Relaxed structures from a DFT study of the Pd3Si-terminated Fe2P-type Pd2Si(0001) / 7.4 Cl atoms per nm² / Pd3Si2-terminated Fe2P-type Pd2Si(0001) junction

They can include metastable forms and reference structures, such as a clean host or a free molecule. Learned potentials proposed many of the starting structures, and made any amorphous part.

One of the parted halves (Cl5Pd62Si30), relaxed in r2SCAN with the first 39 atoms held:
97
Lattice="11.2092 0 0 -5.6046 9.7074 0 0 0 39" pbc="T T F"
Si 7.473 0 6.5
Pd 1.868 0.689 6.5
Pd 5.267 1.274 6.5
Pd 9.679 1.274 6.5
Si 1.868 3.236 6.5
Pd 7.473 3.925 6.5
Pd -0.338 4.509 6.5
Pd 4.074 4.509 6.5
Si -3.736 6.472 6.5
Pd 1.868 7.16 6.5
Pd -1.531 7.745 6.5
Pd 5.267 7.745 6.5
Si 0 0 8.251
Si 3.736 0 8.251
Pd 7.473 1.713 8.251
Pd 0.385 2.379 8.251
Pd 3.352 2.379 8.251
Si -1.868 3.236 8.251
Si 5.605 3.236 8.251
Pd 1.868 4.949 8.251
Pd -2.253 5.615 8.251
Pd 5.989 5.615 8.251
Si 0 6.472 8.251
Si 3.736 6.472 8.251
Pd -3.736 8.185 8.251
Pd 0.385 8.851 8.251
Pd 3.352 8.851 8.251
Si 7.473 0 10.001
Pd 1.868 0.689 10.001
Pd 5.267 1.274 10.001
Pd 9.679 1.274 10.001
Si 1.868 3.236 10.001
Pd 7.473 3.925 10.001
Pd -0.338 4.509 10.001
Pd 4.074 4.509 10.001
Si -3.736 6.472 10.001
Pd 1.868 7.16 10.001
Pd -1.531 7.745 10.001
Pd 5.267 7.745 10.001
Pd 0.414 2.37 11.72
Si -1.856 3.24 11.702
Pd 1.837 4.939 11.747
Pd -2.237 5.639 11.745
Si 3.734 6.476 11.69
Pd 3.362 8.89 11.724
Si -1.878 9.706 11.713
Si 0.001 0.003 11.778
Pd 7.457 1.723 11.781
Pd 3.363 2.396 11.782
Si 5.599 3.228 11.833
Pd 5.989 5.579 11.757
Pd -3.78 8.168 11.758
Pd 0.406 8.83 11.754
Si 0.007 6.468 11.96
Pd -1.587 7.873 13.435
Pd 1.869 0.706 13.474
Pd 5.237 1.179 13.539
Pd 9.704 1.335 13.456
Si 1.841 3.285 13.52
Pd 7.583 3.954 13.534
Pd -0.415 4.374 13.475
Pd 3.992 4.613 13.523
Si 7.477 6.419 13.496
Pd 2.058 7.138 13.454
Pd 5.181 7.653 13.48
Si 1.885 9.675 13.494
Pd -3.791 8.131 15.141
Pd 7.541 1.687 15.217
Pd 3.359 2.481 15.242
Si 3.702 6.53 15.228
Pd 0.425 8.662 15.229
Pd 3.408 9.001 15.243
Si -1.864 9.702 15.154
Pd 0.378 2.334 15.261
Si 5.667 3.178 15.328
Si -1.836 3.292 15.263
Pd 5.928 5.553 15.257
Pd -2.106 5.751 15.287
Si -5.538 9.703 15.295
Pd 1.829 4.968 15.396
Si 0.048 6.454 16.203
Pd 1.941 0.681 16.829
Pd 5.292 1.176 16.771
Pd 7.572 3.942 16.776
Pd 5.32 7.749 16.875
Pd -1.687 7.942 16.934
Si 7.474 0.075 17.016
Si 7.382 6.529 17.001
Pd 2.095 7.356 16.989
Si 1.855 3.159 17.069
Pd -0.332 4.271 17.072
Pd -2.301 5.701 18.41
Cl 3.779 0.155 18.581
Cl 3.831 7.222 18.717
Cl 8.1 0.863 18.819
Cl 2.729 3.611 18.872
Cl -1.003 3.959 19.438

One of the parted halves (Cl3Pd64Si33), relaxed in r2SCAN with the first 42 atoms held:
100
Lattice="11.2092 0 0 -5.6046 9.7074 0 0 0 39" pbc="T T F"
Si 5.454 0.739 28.249
Si 9.19 0.739 28.249
Pd 1.717 2.452 28.249
Pd 5.838 3.118 28.249
Pd 8.805 3.118 28.249
Si -0.151 3.975 28.249
Si 3.586 3.975 28.249
Pd 7.322 5.688 28.249
Pd 0.234 6.354 28.249
Pd 3.201 6.354 28.249
Si -2.019 7.211 28.249
Si 5.454 7.211 28.249
Pd 1.717 8.924 28.249
Pd -5.371 9.59 28.249
Pd -2.404 9.59 28.249
Si 1.717 0.739 30
Pd 7.322 1.428 30
Pd -0.488 2.013 30
Pd 3.923 2.013 30
Si 7.322 3.975 30
Pd 1.717 4.664 30
Pd -1.681 5.248 30
Pd 5.116 5.248 30
Si 1.717 7.211 30
Pd -3.887 7.9 30
Pd -0.488 8.484 30
Pd 3.923 8.484 30
Si 5.454 0.739 31.75
Si 9.19 0.739 31.75
Pd 1.717 2.452 31.75
Pd 5.838 3.118 31.75
Pd 8.805 3.118 31.75
Si -0.151 3.975 31.75
Si 3.586 3.975 31.75
Pd 7.322 5.688 31.75
Pd 0.234 6.354 31.75
Pd 3.201 6.354 31.75
Si -2.019 7.211 31.75
Si 5.454 7.211 31.75
Pd 1.717 8.924 31.75
Pd -5.371 9.59 31.75
Pd -2.404 9.59 31.75
Cl 1.692 0.648 19.101
Cl 7.317 3.702 19.341
Cl 1.713 7.272 19.365
Pd -3.886 7.969 19.804
Pd 0.118 6.304 21.14
Pd 3.313 6.303 21.145
Pd 1.717 2.568 21.189
Pd 5.725 3.047 21.235
Pd 8.91 3.047 21.239
Pd 7.321 5.626 21.154
Si -2.107 7.206 21.277
Si 5.538 7.207 21.273
Pd 1.718 9.024 21.294
Pd -5.485 9.631 21.271
Pd -2.3 9.626 21.286
Si -0.167 4.001 21.513
Si 3.595 4.001 21.523
Si 5.453 0.723 21.661
Si 9.184 0.726 21.674
Si 1.712 0.778 22.913
Si 7.319 3.992 22.921
Si 1.716 7.168 22.897
Pd 7.313 1.472 23.028
Pd -0.448 2.067 23.01
Pd 3.882 2.065 23.012
Pd 1.708 4.696 22.954
Pd -1.711 5.335 22.955
Pd 5.146 5.332 22.955
Pd -3.903 7.874 22.965
Pd -0.542 8.346 22.967
Pd 3.982 8.347 22.965
Pd 5.834 3.142 24.732
Pd 8.808 3.14 24.73
Pd 7.323 5.676 24.742
Pd 3.184 6.336 24.747
Pd 1.72 8.904 24.689
Pd -5.366 9.6 24.712
Pd -2.412 9.596 24.706
Si 5.452 0.732 24.81
Si 9.19 0.734 24.823
Pd 1.717 2.459 24.764
Pd 0.25 6.338 24.75
Si -2.019 7.209 24.815
Si 5.454 7.208 24.812
Si -0.15 3.978 24.851
Si 3.584 3.977 24.859
Si 1.718 0.727 26.489
Pd 7.319 1.424 26.484
Pd -0.497 1.998 26.504
Pd 3.934 1.992 26.502
Si 7.322 3.973 26.495
Pd 1.716 4.669 26.523
Pd -1.688 5.255 26.506
Pd 5.124 5.259 26.506
Si 1.718 7.223 26.49
Pd -3.888 7.905 26.487
Pd -0.487 8.488 26.485
Pd 3.923 8.481 26.486

One of the parted halves (Cl6Pd61Si30), relaxed in r2SCAN with the first 39 atoms held:
97
Lattice="11.2092 0 0 -5.6046 9.7074 0 0 0 39" pbc="T T F"
Si 7.473 0 6.5
Pd 1.868 0.689 6.5
Pd 5.267 1.274 6.5
Pd 9.679 1.274 6.5
Si 1.868 3.236 6.5
Pd 7.473 3.925 6.5
Pd -0.338 4.509 6.5
Pd 4.074 4.509 6.5
Si -3.736 6.472 6.5
Pd 1.868 7.16 6.5
Pd -1.531 7.745 6.5
Pd 5.267 7.745 6.5
Si 0 0 8.251
Si 3.736 0 8.251
Pd 7.473 1.713 8.251
Pd 0.385 2.379 8.251
Pd 3.352 2.379 8.251
Si -1.868 3.236 8.251
Si 5.605 3.236 8.251
Pd 1.868 4.949 8.251
Pd -2.253 5.615 8.251
Pd 5.989 5.615 8.251
Si 0 6.472 8.251
Si 3.736 6.472 8.251
Pd -3.736 8.185 8.251
Pd 0.385 8.851 8.251
Pd 3.352 8.851 8.251
Si 7.473 0 10.001
Pd 1.868 0.689 10.001
Pd 5.267 1.274 10.001
Pd 9.679 1.274 10.001
Si 1.868 3.236 10.001
Pd 7.473 3.925 10.001
Pd -0.338 4.509 10.001
Pd 4.074 4.509 10.001
Si -3.736 6.472 10.001
Pd 1.868 7.16 10.001
Pd -1.531 7.745 10.001
Pd 5.267 7.745 10.001
Pd 7.496 1.712 11.746
Pd 0.397 2.371 11.741
Si -1.855 3.224 11.746
Si 5.606 3.241 11.744
Pd 5.985 5.621 11.729
Si -0.001 6.47 11.747
Pd 3.346 8.848 11.745
Si 5.599 9.701 11.74
Si 3.733 0.009 11.762
Pd 3.346 2.383 11.768
Pd 1.858 4.946 11.756
Pd -2.264 5.593 11.764
Si 3.731 6.469 11.771
Pd -3.744 8.187 11.757
Pd 0.391 8.865 11.768
Pd -1.523 7.723 13.427
Si 7.507 0.02 13.494
Pd 1.848 0.702 13.527
Pd 9.729 1.242 13.498
Pd 5.311 1.363 13.489
Si 1.871 3.238 13.513
Pd 7.405 3.907 13.506
Pd -0.337 4.445 13.501
Pd 4.081 4.556 13.472
Si 7.413 6.453 13.481
Pd 1.894 7.157 13.516
Pd 5.247 7.745 13.509
Si 0.011 6.465 15.132
Si 3.727 0.08 15.158
Si 5.68 3.212 15.216
Pd -2.259 5.636 15.158
Pd -3.668 8.143 15.23
Pd 0.312 8.886 15.168
Pd 7.56 1.679 15.3
Pd 0.339 2.346 15.296
Pd 3.402 2.493 15.28
Si -1.846 3.276 15.311
Pd 1.952 4.92 15.282
Pd 5.918 5.613 15.279
Pd 3.338 8.94 15.284
Si -5.566 9.684 15.315
Si 3.714 6.569 15.364
Pd 1.906 0.721 16.821
Pd 7.554 4.013 16.845
Pd -0.303 4.525 16.836
Pd 1.792 7.237 16.814
Pd 5.35 1.234 16.911
Pd -1.544 7.605 16.944
Pd 5.28 7.83 16.858
Si 1.807 3.2 17.043
Si -3.709 6.436 17.039
Si 1.852 9.663 17.059
Cl -1.945 9.645 18.445
Cl 6.074 3.026 18.494
Cl 0.121 6.399 18.517
Cl 8.301 0.253 18.922
Cl 6.644 6.955 18.937
Cl 2.454 3.586 18.955

One of the parted halves (Cl2Pd65Si33), relaxed in r2SCAN with the first 42 atoms held:
100
Lattice="11.2092 0 0 -5.6046 9.7074 0 0 0 39" pbc="T T F"
Si 5.454 0.739 28.249
Si 9.19 0.739 28.249
Pd 1.717 2.452 28.249
Pd 5.838 3.118 28.249
Pd 8.805 3.118 28.249
Si -0.151 3.975 28.249
Si 3.586 3.975 28.249
Pd 7.322 5.688 28.249
Pd 0.234 6.354 28.249
Pd 3.201 6.354 28.249
Si -2.019 7.211 28.249
Si 5.454 7.211 28.249
Pd 1.717 8.924 28.249
Pd -5.371 9.59 28.249
Pd -2.404 9.59 28.249
Si 1.717 0.739 30
Pd 7.322 1.428 30
Pd -0.488 2.013 30
Pd 3.923 2.013 30
Si 7.322 3.975 30
Pd 1.717 4.664 30
Pd -1.681 5.248 30
Pd 5.116 5.248 30
Si 1.717 7.211 30
Pd -3.887 7.9 30
Pd -0.488 8.484 30
Pd 3.923 8.484 30
Si 5.454 0.739 31.75
Si 9.19 0.739 31.75
Pd 1.717 2.452 31.75
Pd 5.838 3.118 31.75
Pd 8.805 3.118 31.75
Si -0.151 3.975 31.75
Si 3.586 3.975 31.75
Pd 7.322 5.688 31.75
Pd 0.234 6.354 31.75
Pd 3.201 6.354 31.75
Si -2.019 7.211 31.75
Si 5.454 7.211 31.75
Pd 1.717 8.924 31.75
Pd -5.371 9.59 31.75
Pd -2.404 9.59 31.75
Cl 7.559 3.658 19.045
Cl 1.658 0.577 19.072
Pd -1.801 5.181 19.76
Pd -3.928 7.903 19.845
Pd 1.709 2.57 21.078
Pd 0.25 6.371 21.127
Si -2.023 7.161 21.118
Pd 8.817 2.946 21.242
Pd 5.743 3.049 21.21
Si -0.217 4.05 21.212
Pd 3.296 6.294 21.239
Pd -2.295 9.642 21.199
Pd -5.49 9.645 21.294
Pd 7.29 5.663 21.37
Si 5.528 7.205 21.398
Pd 1.718 9.013 21.418
Si 3.572 3.984 21.503
Si 5.44 0.714 21.675
Si 9.196 0.726 21.855
Si 1.733 0.816 22.886
Pd 1.606 4.632 22.901
Si 1.695 7.127 22.875
Pd -0.643 8.287 22.91
Pd 3.865 2.073 22.986
Pd -0.386 2.204 22.96
Si 7.314 3.932 22.96
Pd -1.62 5.156 23.019
Pd 5.114 5.217 23.018
Pd -3.808 7.954 22.995
Pd 3.989 8.334 22.98
Pd 7.25 1.485 23.084
Pd 7.334 5.682 24.711
Pd 3.167 6.325 24.721
Pd 0.262 6.357 24.736
Pd 1.701 8.89 24.681
Pd -5.376 9.634 24.675
Pd -2.387 9.63 24.723
Si 9.176 0.714 24.849
Pd 1.73 2.463 24.764
Pd 5.819 3.128 24.797
Pd 8.8 3.094 24.776
Si -0.154 3.987 24.827
Si -2.013 7.212 24.768
Si 5.465 7.215 24.758
Si 5.46 0.732 24.857
Si 3.58 3.986 24.852
Si 1.709 0.725 26.483
Pd 7.315 1.411 26.509
Pd -0.484 2.004 26.508
Pd 3.915 2.004 26.528
Si 7.326 3.996 26.497
Pd 1.705 4.67 26.519
Pd -1.685 5.263 26.486
Pd 5.131 5.296 26.498
Si 1.721 7.217 26.488
Pd -3.891 7.91 26.462
Pd -0.497 8.468 26.493
Pd 3.934 8.466 26.476
